Relaxed structures: Ia-3 In2O3(100) on Pnna GeAsSe(001)

1 cell of In2O3(100) on 2 of GeAsSe(001), with [001] along [100]; the film is strained by +0.4% and +0.3% in the plane and −0.3% along its normal. The learned potential PET-MAD placed the film on the substrate, for up to three pairs of terminations. DFT then relaxed up to 6 Å on each side of the interface, with the rest of the substrate held and the rest of the film rigid, and the same atoms of each slab alone.

The interface (32 As, 32 Ge, 64 In, 96 O and 32 Se atoms), relaxed in r2SCAN+rVV10:
256
Lattice="10.1823 0 0 0 10.1889 0 0 0 57.6" pbc="T T F"
Se 4.739 1.583 6.609
Se 9.83 1.583 6.609
Se 2.9 8.609 6.607
Se 7.992 8.609 6.607
As 2.148 4.232 6.885
As 7.239 4.232 6.885
As 0.402 5.965 6.884
As 5.493 5.965 6.884
Ge 3.823 0 8.092
Ge 8.914 0 8.092
Ge 1.03 2.556 8.284
Ge 6.122 2.556 8.284
Ge 1.521 7.64 8.285
Ge 6.612 7.64 8.285
Ge 3.821 5.096 8.488
Ge 8.912 5.096 8.488
As 2.145 0.879 9.684
As 7.237 0.879 9.684
As 0.406 9.315 9.689
As 5.497 9.315 9.689
Se 4.718 3.491 9.963
Se 9.809 3.491 9.963
Se 2.925 6.698 9.963
Se 8.016 6.698 9.963
Se 2.181 3.502 12.586
Se 7.272 3.502 12.586
Se 0.365 6.687 12.586
Se 5.456 6.687 12.586
As 4.691 0.873 12.821
As 9.783 0.873 12.821
As 2.945 9.316 12.821
As 8.037 9.316 12.821
Ge 1.273 5.094 14.072
Ge 6.364 5.094 14.072
Ge 3.595 2.547 14.248
Ge 8.687 2.547 14.248
Ge 4.041 7.642 14.248
Ge 9.133 7.642 14.248
Ge 1.273 0 14.423
Ge 6.364 0 14.423
As 4.691 4.222 15.674
As 9.783 4.222 15.674
As 2.945 5.967 15.674
As 8.037 5.967 15.674
Se 2.181 1.592 15.909
Se 7.272 1.592 15.909
Se 0.365 8.597 15.909
Se 5.456 8.597 15.909
Se 4.726 1.592 18.508
Se 9.818 1.592 18.508
Se 2.91 8.597 18.508
Se 8.002 8.597 18.508
As 2.146 4.222 18.743
As 7.237 4.222 18.743
As 0.4 5.967 18.743
As 5.491 5.967 18.743
Ge 3.818 0 19.994
Ge 8.909 0 19.994
Ge 1.05 2.547 20.169
Ge 6.141 2.547 20.169
Ge 1.496 7.642 20.169
Ge 6.587 7.642 20.169
Ge 3.818 5.094 20.345
Ge 8.909 5.094 20.345
As 2.146 0.873 21.596
As 7.237 0.873 21.596
As 0.4 9.316 21.596
As 5.491 9.316 21.596
Se 4.726 3.502 21.831
Se 9.818 3.502 21.831
Se 2.91 6.687 21.831
Se 8.002 6.687 21.831
Se 2.227 3.431 24.421
Se 0.262 6.638 24.365
As 8.135 9.13 24.37
Se 7.13 3.632 24.529
As 4.437 0.791 24.635
As 9.719 0.84 24.668
Se 5.217 6.834 24.872
As 2.899 9.153 25.077
Ge 1.105 4.986 25.746
Ge 6.53 0.17 25.75
Ge 8.061 2.09 26.085
Ge 6.22 5.152 26.103
Ge 9.039 7.585 26.055
Ge 3.557 2.509 26.191
Ge 1.119 0.048 26.37
Ge 3.999 8.085 26.986
As 2.886 5.851 27.199
As 9.657 4.082 27.318
As 8.053 5.917 27.585
As 4.594 4.18 27.698
Se 6.206 8.935 27.696
Se 0.075 8.673 27.792
Se 2.096 1.612 27.863
Se 6.803 2.448 28.106
O 2.01 5.888 28.729
O 3.454 8.544 28.675
In 0.607 4.536 29.758
In 4.778 9.867 29.818
In 2.664 7.283 30.232
In 7.808 2.143 30.355
O 6.464 0.41 30.906
O 3.698 1.051 30.918
O 1.706 3.236 30.933
O 9.105 3.857 30.895
O 4.082 5.805 30.971
O 1.272 8.727 30.992
O 1.22 5.958 31.302
O 4.105 8.534 31.382
O 9.132 1.019 31.467
O 6.466 3.25 31.525
In 2.773 4.614 32.175
In 2.593 9.899 32.199
In 5.162 1.794 32.267
In 0.221 2.509 32.268
In 7.783 4.555 32.428
In 5.041 6.969 32.416
In 0.324 7.51 32.405
In 7.781 9.927 32.42
O 9.167 6.052 33.243
O 6.384 8.428 33.245
O 1.24 0.962 33.302
O 4.119 3.343 33.288
O 6.408 5.698 33.6
O 9.143 8.786 33.591
O 3.988 0.577 33.729
O 6.747 1.048 33.706
O 8.821 3.235 33.704
O 1.383 3.74 33.722
O 3.6 6.085 33.709
O 1.754 8.395 33.712
In 2.683 2.157 34.498
In 7.773 7.242 34.482
In 4.868 4.678 34.825
In 10.022 4.675 34.842
In 0.497 9.804 34.831
In 5.531 9.811 34.839
In 7.775 2.149 35.204
In 2.684 7.244 35.219
O 9.119 0.581 35.944
O 6.43 3.716 35.943
O 1.343 5.674 35.942
O 4.025 8.814 35.942
O 1.705 1.033 36.036
O 3.663 3.269 36.035
O 8.749 6.123 36.034
O 6.802 8.364 36.036
O 6.35 0.942 36.409
O 9.202 3.358 36.408
O 4.109 6.041 36.409
O 1.259 8.446 36.408
In 0.135 1.808 37.37
In 5.233 2.494 37.369
In 2.684 4.696 37.369
In 7.775 4.698 37.368
In 0.136 6.901 37.369
In 5.233 7.586 37.368
In 2.684 9.792 37.369
In 7.775 9.791 37.369
O 4.111 0.947 38.329
O 1.259 3.352 38.33
O 6.349 6.037 38.33
O 9.201 8.452 38.33
O 8.748 1.029 38.703
O 6.804 3.272 38.703
O 1.705 6.125 38.703
O 3.662 8.362 38.702
O 1.344 0.579 38.796
O 4.025 3.72 38.796
O 9.119 5.678 38.796
O 6.43 8.811 38.795
In 2.685 2.149 39.558
In 7.774 7.245 39.561
In 0.482 4.694 39.898
In 5.574 4.694 39.9
In 4.886 9.795 39.897
In 9.978 9.795 39.899
In 7.775 2.149 40.239
In 2.685 7.244 40.236
O 6.435 0.58 41.001
O 9.116 3.72 41.001
O 4.028 5.676 41.003
O 1.339 8.81 41.002
O 3.658 1.028 41.093
O 1.711 3.269 41.095
O 6.796 6.128 41.095
O 8.755 8.363 41.094
O 9.2 0.947 41.468
O 6.35 3.352 41.468
O 1.258 6.036 41.468
O 4.11 8.453 41.467
In 5.227 1.807 42.428
In 0.142 2.492 42.427
In 2.684 4.697 42.428
In 7.776 4.697 42.428
In 5.226 6.902 42.429
In 0.141 7.588 42.428
In 2.684 9.792 42.427
In 7.775 9.79 42.428
O 1.258 0.942 43.389
O 4.11 3.357 43.389
O 9.202 6.042 43.388
O 6.35 8.447 43.389
O 6.796 1.031 43.762
O 8.753 3.267 43.761
O 3.657 6.124 43.762
O 1.713 8.366 43.763
O 4.028 0.584 43.855
O 1.339 3.717 43.854
O 6.435 5.674 43.855
O 9.116 8.814 43.855
In 2.684 2.151 44.604
In 7.775 7.244 44.575
In 9.964 4.694 44.947
In 5.586 9.796 44.948
In 4.925 4.69 44.964
In 0.445 9.799 44.965
In 7.775 2.151 45.266
In 2.684 7.244 45.323
O 9.089 0.611 46.017
O 6.462 3.692 46.02
O 8.706 6.069 46.046
O 6.845 8.421 46.047
O 1.656 1.068 46.174
O 3.713 3.235 46.171
O 1.305 5.698 46.229
O 4.062 8.795 46.225
O 6.345 0.931 46.486
O 9.205 3.373 46.486
O 4.044 6.052 46.568
O 1.325 8.439 46.567
In 2.688 4.605 47.418
In 10.096 6.931 47.398
In 5.453 7.561 47.397
In 2.681 9.884 47.421
In 0.025 1.84 47.479
In 5.343 2.466 47.481
In 7.864 4.631 47.576
In 7.688 9.862 47.573
O 6.34 5.934 48.22
O 9.209 8.558 48.221
O 4.064 1.004 48.331
O 1.305 3.299 48.334
O 8.838 1.066 48.821
O 6.712 3.24 48.826
O 9.115 5.799 48.847
O 6.433 8.698 48.845
O 1.498 0.391 49.176
O 3.878 3.907 49.168
In 2.685 2.151 49.314
In 5.725 4.746 49.866
In 7.774 7.25 49.855
In 9.825 9.752 49.865
O 6.549 6.063 51.075
O 9.001 8.434 51.074

The strained slab of Ia-3 In2O3(100) alone (64 In and 96 O atoms), relaxed in r2SCAN+rVV10:
160
Lattice="10.1823 0 0 0 10.1889 0 0 0 35.84" pbc="T T F"
O 1.392 5.994 6.753
O 3.889 8.36 6.753
In 2.64 7.177 7.927
In 0.569 4.679 7.963
In 4.711 9.676 7.964
In 7.731 2.082 8.456
O 6.556 0.316 8.639
O 8.907 3.849 8.639
O 3.707 0.987 8.999
O 1.573 3.178 8.998
O 3.962 5.742 8.972
O 1.318 8.612 8.972
O 9.085 0.967 9.507
O 6.377 3.198 9.507
O 1.16 5.835 9.631
O 4.119 8.52 9.632
In 2.719 4.565 10.242
In 2.56 9.79 10.243
In 5.073 1.766 10.343
In 0.206 2.401 10.342
In 7.735 4.527 10.395
In 4.959 6.86 10.421
In 0.32 7.495 10.42
In 7.727 9.827 10.395
O 9.075 5.989 11.249
O 6.385 8.366 11.25
O 1.212 0.863 11.332
O 4.066 3.303 11.332
O 6.347 5.621 11.593
O 9.115 8.734 11.593
O 6.704 0.989 11.659
O 8.756 3.177 11.658
O 3.955 0.543 11.81
O 1.323 3.623 11.81
O 3.565 6.003 11.769
O 1.713 8.353 11.769
In 2.639 2.083 12.548
In 7.73 7.178 12.489
In 9.968 4.626 12.848
In 5.492 9.729 12.849
In 4.826 4.623 12.864
In 0.451 9.732 12.865
In 7.73 2.083 13.207
In 2.639 7.177 13.242
O 9.073 0.514 13.965
O 6.384 3.649 13.964
O 1.298 5.608 13.963
O 3.979 8.747 13.963
O 1.659 0.967 14.057
O 3.617 3.202 14.056
O 8.703 6.056 14.056
O 6.756 8.297 14.057
O 6.304 0.875 14.431
O 9.156 3.291 14.43
O 4.063 5.974 14.43
O 1.213 8.38 14.43
In 0.089 1.741 15.391
In 5.187 2.427 15.39
In 2.638 4.629 15.39
In 7.729 4.631 15.389
In 0.09 6.834 15.39
In 5.187 7.519 15.389
In 2.639 9.725 15.39
In 7.729 9.724 15.391
O 4.065 0.88 16.35
O 1.213 3.285 16.351
O 6.303 5.97 16.351
O 9.155 8.385 16.351
O 8.702 0.963 16.724
O 6.758 3.205 16.725
O 1.659 6.059 16.724
O 3.616 8.295 16.723
O 1.298 0.513 16.817
O 3.979 3.653 16.817
O 9.073 5.611 16.817
O 6.384 8.745 16.816
In 2.639 2.083 17.579
In 7.728 7.179 17.582
In 0.436 4.627 17.919
In 5.528 4.627 17.921
In 4.84 9.729 17.918
In 9.932 9.728 17.92
In 7.729 2.082 18.26
In 2.639 7.177 18.258
O 6.389 0.513 19.023
O 9.07 3.653 19.022
O 3.982 5.609 19.024
O 1.293 8.744 19.023
O 3.612 0.962 19.115
O 1.665 3.203 19.116
O 6.75 6.061 19.116
O 8.709 8.296 19.115
O 9.154 0.88 19.489
O 6.304 3.285 19.489
O 1.212 5.97 19.49
O 4.064 8.386 19.489
In 5.181 1.74 20.449
In 0.096 2.425 20.448
In 2.638 4.63 20.45
In 7.73 4.63 20.449
In 0.096 7.521 20.449
In 2.638 9.726 20.449
In 7.729 9.724 20.449
In 5.18 6.836 20.45
O 1.212 0.875 21.41
O 4.064 3.291 21.41
O 9.156 5.975 21.409
O 6.304 8.38 21.41
O 6.75 0.964 21.783
O 8.707 3.201 21.782
O 3.611 6.057 21.783
O 1.667 8.3 21.784
O 3.982 0.517 21.876
O 1.293 3.65 21.875
O 6.389 5.607 21.876
O 9.07 8.747 21.876
In 2.638 2.084 22.626
In 7.729 7.177 22.596
In 4.879 4.623 22.986
In 9.918 4.627 22.968
In 0.399 9.732 22.986
In 5.54 9.729 22.969
In 7.729 2.084 23.287
In 2.638 7.178 23.344
O 9.043 0.544 24.039
O 6.416 3.626 24.041
O 8.66 6.002 24.068
O 6.799 8.354 24.068
O 1.61 1.001 24.195
O 3.667 3.168 24.193
O 1.259 5.631 24.25
O 4.017 8.729 24.247
O 6.299 0.864 24.507
O 9.159 3.307 24.507
O 3.998 5.985 24.589
O 1.279 8.372 24.588
In 2.642 4.539 25.439
In 10.05 6.865 25.419
In 5.407 7.495 25.418
In 2.635 9.817 25.442
In 10.162 1.773 25.5
In 5.298 2.399 25.503
In 7.818 4.564 25.598
In 7.642 9.795 25.595
O 6.295 5.868 26.241
O 9.163 8.491 26.242
O 4.018 0.937 26.352
O 1.26 3.232 26.355
O 8.793 1 26.842
O 6.666 3.174 26.847
O 9.069 5.732 26.868
O 6.387 8.632 26.867
O 1.452 0.325 27.197
O 3.832 3.841 27.189
In 2.639 2.085 27.335
In 5.679 4.679 27.887
In 7.728 7.183 27.876
In 9.78 9.685 27.886
O 6.503 5.997 29.096
O 8.955 8.368 29.095

The strained slab of Ia-3 In2O3(100) alone (64 In and 96 O atoms), relaxed in r2SCAN+rVV10:
160
Lattice="10.1823 0 0 0 10.1889 0 0 0 35.84" pbc="T T F"
O 0.026 0.572 6.787
In 9.48 9.341 7.991
In 1.131 1.582 8.196
In 4.205 9.329 8.292
In 6.672 6.702 8.5
O 7.565 8.59 8.45
O 2.356 9.881 8.511
O 5.386 5.142 8.87
O 10.068 3.149 8.977
O 5.395 0.578 9.08
O 2.284 5.768 9.074
O 0.223 7.867 9.056
O 2.631 2.562 9.263
O 5.124 7.887 9.373
O 8.027 5.594 9.54
O 0.022 0.36 9.659
In 1.417 4.216 10.065
In 3.903 6.202 10.192
In 6.573 9.41 10.321
In 3.954 1.489 10.409
In 6.579 4.335 10.427
In 1.446 9.115 10.358
In 9.261 2.006 10.509
In 9.23 6.978 10.481
O 7.977 0.502 11.303
O 5.181 2.928 11.297
O 2.974 7.907 11.275
O 0.117 5.461 11.368
O 2.474 0.463 11.615
O 7.559 7.935 11.576
O 0.587 2.793 11.741
O 7.914 3.236 11.675
O 5.57 5.709 11.687
O 5.232 0.136 11.787
O 2.838 5.075 11.768
O 0.185 8.221 11.902
In 6.576 1.661 12.542
In 1.593 6.649 12.531
In 3.705 9.261 12.837
In 4.377 4.238 12.894
In 9.525 4.191 12.885
In 8.813 9.295 12.866
In 1.539 1.633 13.202
In 6.6 6.773 13.192
O 0.176 0.077 13.965
O 2.858 3.216 13.965
O 7.952 5.173 13.966
O 5.263 8.307 13.966
O 7.582 0.525 14.057
O 5.635 2.766 14.059
O 0.537 5.625 14.059
O 2.496 7.86 14.058
O 2.942 0.444 14.432
O 0.092 2.849 14.431
O 5.182 5.533 14.432
O 8.034 7.95 14.431
In 9.151 1.304 15.392
In 4.066 1.989 15.391
In 1.517 4.194 15.392
In 6.608 4.194 15.392
In 9.149 6.399 15.393
In 4.065 7.085 15.392
In 1.516 9.287 15.392
In 6.608 9.289 15.391
O 5.181 0.439 16.352
O 8.034 2.854 16.352
O 2.943 5.539 16.352
O 0.091 7.944 16.353
O 0.537 0.528 16.726
O 2.495 2.764 16.724
O 7.581 5.621 16.725
O 5.636 7.863 16.726
O 7.952 0.081 16.818
O 5.262 3.214 16.818
O 0.176 5.171 16.819
O 2.857 8.311 16.819
In 6.607 1.648 17.584
In 1.518 6.741 17.581
In 3.718 4.198 17.92
In 8.81 4.198 17.922
In 4.407 9.285 17.923
In 9.497 9.285 17.921
In 1.518 1.647 18.259
In 6.607 6.74 18.262
O 2.861 0.078 19.026
O 0.172 3.213 19.025
O 5.267 5.171 19.024
O 7.949 8.311 19.024
O 5.628 0.53 19.118
O 7.587 2.766 19.117
O 2.49 5.62 19.116
O 0.544 7.861 19.117
O 0.091 0.439 19.491
O 2.943 2.855 19.49
O 8.033 5.538 19.491
O 5.183 7.943 19.49
In 4.058 1.305 20.452
In 9.156 1.991 20.451
In 1.516 4.195 20.45
In 6.608 4.193 20.451
In 4.059 6.398 20.451
In 9.157 7.083 20.45
In 1.516 9.288 20.451
In 6.608 9.289 20.451
O 8.035 0.444 21.411
O 5.183 2.849 21.412
O 0.09 5.534 21.411
O 2.942 7.949 21.412
O 2.49 0.526 21.784
O 0.545 2.769 21.785
O 5.628 5.622 21.785
O 7.586 7.859 21.784
O 5.267 0.076 21.878
O 7.948 3.217 21.878
O 2.861 5.175 21.877
O 0.171 8.308 21.877
In 6.587 1.66 22.635
In 1.525 6.712 22.643
In 3.752 9.245 22.945
In 8.784 9.296 22.95
In 4.418 4.218 23
In 9.495 4.19 22.968
In 1.553 1.638 23.296
In 6.532 6.834 23.303
O 7.939 5.268 23.939
O 7.538 0.502 24.101
O 2.895 3.16 24.07
O 5.288 8.41 24.095
O 0.208 0.066 24.172
O 5.646 2.827 24.229
O 2.561 7.767 24.161
O 0.562 5.56 24.278
O 2.947 0.363 24.545
O 0.147 2.798 24.53
O 8.002 8.028 24.476
O 5.157 5.578 24.572
In 9.047 1.297 25.332
In 4.168 1.8 25.439
In 9.079 6.512 25.351
In 1.543 9.154 25.407
In 1.54 4.066 25.529
In 6.686 4.361 25.473
In 4.215 7.279 25.64
In 6.71 9.282 25.761
O 8.116 2.949 26.184
O 0.071 7.918 26.319
O 2.994 5.608 26.468
O 5.497 0.729 26.585
O 2.718 2.711 26.776
O 7.888 5.638 26.779
O 5.827 7.732 26.787
O 8.247 0.147 26.867
O 2.731 8.346 26.973
O 5.78 3.603 27.335
In 1.437 6.794 27.33
O 0.559 4.903 27.413
In 3.929 4.158 27.523
In 7.004 1.71 27.652
In 8.815 4.163 27.856
O 8.085 2.748 29.063
